Relaxed surfaces of Cu3Ag2 (P4/m)

Miller indices refer to the conventional cell with roughly a = 6.1 Å, c = 3.7 Å. A slab's termination, or an adsorbate's site, needn't be the most stable one. Unless it was free, the lattice is the bulk crystal's, which may come from another functional.

A (121) slab (16 Ag and 24 Cu atoms), relaxed in RPBE:
40
Lattice="7.3458 0 0 3.8204 9.0256 0 0 0 21.2972" pbc="T T F"
Ag 4.439 3.145 7.147
Ag 6.63 1.341 7.228
Ag 2.245 5.019 7.164
Ag 5.326 8.542 7.154
Cu 4.082 0.321 7.414
Cu 1.832 2.231 7.402
Cu 7 4.094 7.401
Cu 4.931 5.825 7.363
Cu 7.445 6.764 7.39
Cu 9.906 7.698 7.405
Cu 3.85 4.601 9.433
Cu 8.982 6.475 9.437
Cu 0.73 1.029 9.547
Cu 6.042 2.714 9.55
Ag 4.226 7.383 9.531
Cu 6.859 8.225 9.459
Cu 5.59 0.101 9.553
Ag 3.469 1.889 9.552
Ag 8.606 3.722 9.599
Ag 6.428 5.549 9.608
Ag 2.262 0.59 11.745
Cu 7.486 2.378 11.744
Ag 3.123 5.955 11.689
Ag 8.291 7.782 11.698
Cu 10.855 8.79 11.747
Cu 5 1.449 11.75
Cu 2.692 3.279 11.839
Ag 5.325 4.121 11.766
Cu 7.915 5.029 11.86
Cu 5.701 6.903 11.865
Cu 3.899 0.248 13.895
Cu 1.649 2.158 13.883
Cu 6.991 3.806 13.892
Cu 2.106 4.74 13.907
Cu 4.62 5.679 13.934
Cu 9.897 7.411 13.896
Ag 6.446 1.138 14.069
Ag 4.225 2.962 14.144
Ag 7.306 6.485 14.133
Ag 5.112 8.359 14.15

A (121) slab with H added as an adsorbate (16 Ag, 24 Cu and 1 H atoms), relaxed in RPBE with the first 20 atoms held:
41
Lattice="7.3458 0 0 -3.5253 9.0256 0 0 0 21.2972" pbc="T T F"
Ag 4.439 3.145 5.897
Ag 2.245 5.019 5.914
Ag -2.019 8.542 5.904
Ag 6.63 1.341 5.978
Cu 4.931 5.825 6.113
Cu 0.099 6.764 6.14
Cu 4.082 0.321 6.164
Cu 1.832 2.231 6.152
Cu -0.346 4.094 6.151
Cu 2.561 7.698 6.155
Cu 3.85 4.601 8.183
Cu 1.636 6.475 8.187
Cu -0.487 8.225 8.209
Cu 5.59 0.101 8.303
Cu 0.73 1.029 8.297
Ag 3.469 1.889 8.302
Cu 6.042 2.714 8.3
Ag 1.26 3.722 8.349
Ag 4.226 7.383 8.281
Ag -0.917 5.549 8.358
Ag 3.086 5.923 10.402
Ag 2.247 0.564 10.491
Cu 4.978 1.418 10.509
Cu 0.104 2.336 10.488
Ag 5.286 4.11 10.533
Ag 0.922 7.742 10.46
Cu 3.484 8.732 10.529
Cu 2.646 3.26 10.618
Cu 0.552 4.978 10.637
Cu -1.704 6.871 10.64
Cu 3.878 0.18 12.646
Cu 1.599 2.132 12.632
Cu -0.399 3.747 12.638
Cu 2.071 4.713 12.714
Cu 4.529 5.65 12.726
Cu 2.5 7.344 12.693
Ag 6.41 1.082 12.827
Ag 4.194 2.885 12.884
Ag -0.137 6.431 12.869
Ag -2.252 8.363 12.904
H 3.012 5.91 13.582

A (121) slab with H added as an adsorbate (16 Ag, 24 Cu and 1 H atoms), relaxed in RPBE with the first 20 atoms held:
41
Lattice="7.3458 0 0 -3.5253 9.0256 0 0 0 21.2972" pbc="T T F"
Ag 4.439 3.145 5.897
Ag 2.245 5.019 5.914
Ag -2.019 8.542 5.904
Ag 6.63 1.341 5.978
Cu 4.931 5.825 6.113
Cu 0.099 6.764 6.14
Cu 4.082 0.321 6.164
Cu 1.832 2.231 6.152
Cu -0.346 4.094 6.151
Cu 2.561 7.698 6.155
Cu 3.85 4.601 8.183
Cu 1.636 6.475 8.187
Cu -0.487 8.225 8.209
Cu 5.59 0.101 8.303
Cu 0.73 1.029 8.297
Ag 3.469 1.889 8.302
Cu 6.042 2.714 8.3
Ag 1.26 3.722 8.349
Ag 4.226 7.383 8.281
Ag -0.917 5.549 8.358
Ag 0.945 7.792 10.45
Ag 2.251 0.604 10.517
Cu 4.991 1.452 10.508
Cu 0.132 2.367 10.483
Ag 5.351 4.128 10.54
Ag 3.11 5.931 10.451
Cu 3.511 8.78 10.498
Cu 2.694 3.271 10.58
Cu 0.57 5.035 10.598
Cu -1.66 6.912 10.608
Cu 3.866 0.251 12.648
Cu 2.542 7.376 12.643
Cu 1.654 2.142 12.681
Cu -0.349 3.792 12.673
Cu 2.096 4.73 12.696
Cu 4.604 5.676 12.678
Ag 6.426 1.092 12.798
Ag 4.255 2.954 12.87
Ag -0.061 6.506 12.858
Ag -2.25 8.353 12.904
H 1.127 3.556 13.576

A (121) slab with H added as an adsorbate (16 Ag, 24 Cu and 1 H atoms), relaxed in RPBE with the first 20 atoms held:
41
Lattice="7.3458 0 0 -3.5253 9.0256 0 0 0 21.2972" pbc="T T F"
Ag 4.439 3.145 5.897
Ag 2.245 5.019 5.914
Ag -2.019 8.542 5.904
Ag 6.63 1.341 5.978
Cu 4.931 5.825 6.113
Cu 0.099 6.764 6.14
Cu 4.082 0.321 6.164
Cu 1.832 2.231 6.152
Cu -0.346 4.094 6.151
Cu 2.561 7.698 6.155
Cu 3.85 4.601 8.183
Cu 1.636 6.475 8.187
Cu -0.487 8.225 8.209
Cu 5.59 0.101 8.303
Cu 0.73 1.029 8.297
Ag 3.469 1.889 8.302
Cu 6.042 2.714 8.3
Ag 1.26 3.722 8.349
Ag 4.226 7.383 8.281
Ag -0.917 5.549 8.358
Ag 3.094 5.933 10.427
Ag 0.907 7.751 10.443
Ag 2.239 0.553 10.484
Cu 4.959 1.44 10.533
Cu 0.11 2.341 10.496
Ag 5.303 4.106 10.524
Cu 3.477 8.762 10.508
Cu 2.667 3.248 10.592
Cu 0.579 4.982 10.65
Cu -1.703 6.854 10.663
Cu 3.859 0.23 12.642
Cu 1.618 2.092 12.614
Cu -0.352 3.763 12.639
Cu 2.493 7.42 12.626
Cu 2.101 4.711 12.72
Cu 4.544 5.65 12.75
Ag 6.413 1.114 12.834
Ag 4.205 2.917 12.945
Ag -0.086 6.454 12.873
Ag -2.273 8.332 12.9
H 3.502 4.71 13.714

A (121) slab with OH added as an adsorbate (16 Ag, 24 Cu, 1 H and 1 O atoms), relaxed in RPBE with the first 20 atoms held:
42
Lattice="7.3458 0 0 -3.5253 9.0256 0 0 0 21.2972" pbc="T T F"
Ag 4.439 3.145 5.897
Ag 2.245 5.019 5.914
Ag -2.019 8.542 5.904
Ag 6.63 1.341 5.978
Cu 4.931 5.825 6.113
Cu 0.099 6.764 6.14
Cu 4.082 0.321 6.164
Cu 1.832 2.231 6.152
Cu -0.346 4.094 6.151
Cu 2.561 7.698 6.155
Cu 3.85 4.601 8.183
Cu 1.636 6.475 8.187
Cu -0.487 8.225 8.209
Cu 5.59 0.101 8.303
Cu 0.73 1.029 8.297
Ag 3.469 1.889 8.302
Cu 6.042 2.714 8.3
Ag 1.26 3.722 8.349
Ag 4.226 7.383 8.281
Ag -0.917 5.549 8.358
Ag 0.929 7.747 10.442
Ag 2.245 0.565 10.473
Cu 4.98 1.422 10.495
Cu 0.101 2.342 10.476
Ag 5.278 4.103 10.503
Ag 3.102 5.941 10.5
Cu 3.482 8.745 10.53
Cu 2.633 3.274 10.613
Cu 0.567 4.977 10.633
Cu -1.688 6.865 10.629
Cu 3.875 0.195 12.635
Cu 1.58 2.107 12.619
Cu -0.443 3.778 12.634
Cu 2.447 7.516 12.714
Ag 6.415 1.134 12.829
Ag 4.176 2.857 12.842
Cu 1.997 4.615 12.752
Cu 4.743 5.559 12.753
Ag -0.094 6.471 12.846
Ag -2.243 8.376 12.868
O 3.078 5.946 13.933
H 3.055 5.947 14.905

A (121) slab with OH added as an adsorbate (16 Ag, 24 Cu, 1 H and 1 O atoms), relaxed in RPBE with the first 20 atoms held:
42
Lattice="7.3458 0 0 -3.5253 9.0256 0 0 0 21.2972" pbc="T T F"
Ag 4.439 3.145 5.897
Ag 2.245 5.019 5.914
Ag -2.019 8.542 5.904
Ag 6.63 1.341 5.978
Cu 4.931 5.825 6.113
Cu 0.099 6.764 6.14
Cu 4.082 0.321 6.164
Cu 1.832 2.231 6.152
Cu -0.346 4.094 6.151
Cu 2.561 7.698 6.155
Cu 3.85 4.601 8.183
Cu 1.636 6.475 8.187
Cu -0.487 8.225 8.209
Cu 5.59 0.101 8.303
Cu 0.73 1.029 8.297
Ag 3.469 1.889 8.302
Cu 6.042 2.714 8.3
Ag 1.26 3.722 8.349
Ag 4.226 7.383 8.281
Ag -0.917 5.549 8.358
Ag 3.084 5.911 10.449
Ag 0.922 7.763 10.433
Ag 2.236 0.59 10.508
Cu 4.98 1.422 10.494
Cu 0.123 2.369 10.531
Ag 5.308 4.098 10.504
Cu 3.495 8.772 10.484
Cu 2.611 3.262 10.636
Cu -1.674 6.892 10.591
Cu 0.548 4.978 10.655
Cu 3.842 0.223 12.646
Cu 2.527 7.388 12.634
Cu 1.682 1.974 12.725
Cu -0.571 3.844 12.721
Cu 4.632 5.64 12.664
Ag 6.39 1.062 12.784
Ag 4.214 2.911 12.838
Cu 2.158 4.827 12.75
Ag -0.075 6.527 12.845
Ag -2.286 8.301 12.894
O 1.06 3.53 13.948
H 1.058 3.535 14.92

A (121) slab with OH added as an adsorbate (16 Ag, 24 Cu, 1 H and 1 O atoms), relaxed in RPBE with the first 20 atoms held:
42
Lattice="7.3458 0 0 -3.5253 9.0256 0 0 0 21.2972" pbc="T T F"
Ag 4.439 3.145 5.897
Ag 2.245 5.019 5.914
Ag -2.019 8.542 5.904
Ag 6.63 1.341 5.978
Cu 4.931 5.825 6.113
Cu 0.099 6.764 6.14
Cu 4.082 0.321 6.164
Cu 1.832 2.231 6.152
Cu -0.346 4.094 6.151
Cu 2.561 7.698 6.155
Cu 3.85 4.601 8.183
Cu 1.636 6.475 8.187
Cu -0.487 8.225 8.209
Cu 5.59 0.101 8.303
Cu 0.73 1.029 8.297
Ag 3.469 1.889 8.302
Cu 6.042 2.714 8.3
Ag 1.26 3.722 8.349
Ag 4.226 7.383 8.281
Ag -0.917 5.549 8.358
Ag 0.903 7.736 10.416
Ag 2.246 0.558 10.48
Cu 4.969 1.425 10.516
Cu 0.1 2.337 10.479
Ag 5.279 4.106 10.524
Ag 3.094 5.923 10.475
Cu 3.483 8.757 10.495
Cu 2.65 3.263 10.614
Cu 0.572 4.97 10.648
Cu -1.709 6.854 10.661
Cu 3.884 0.161 12.637
Cu 1.59 2.093 12.601
Cu -0.399 3.754 12.62
Cu 2.476 7.487 12.59
Ag 6.433 1.105 12.839
Cu 1.984 4.704 12.754
Cu 4.648 5.701 12.757
Ag 4.206 2.798 12.856
Ag -0.085 6.473 12.862
Ag -2.257 8.367 12.898
O 3.44 4.887 14.138
H 3.272 5.354 14.972
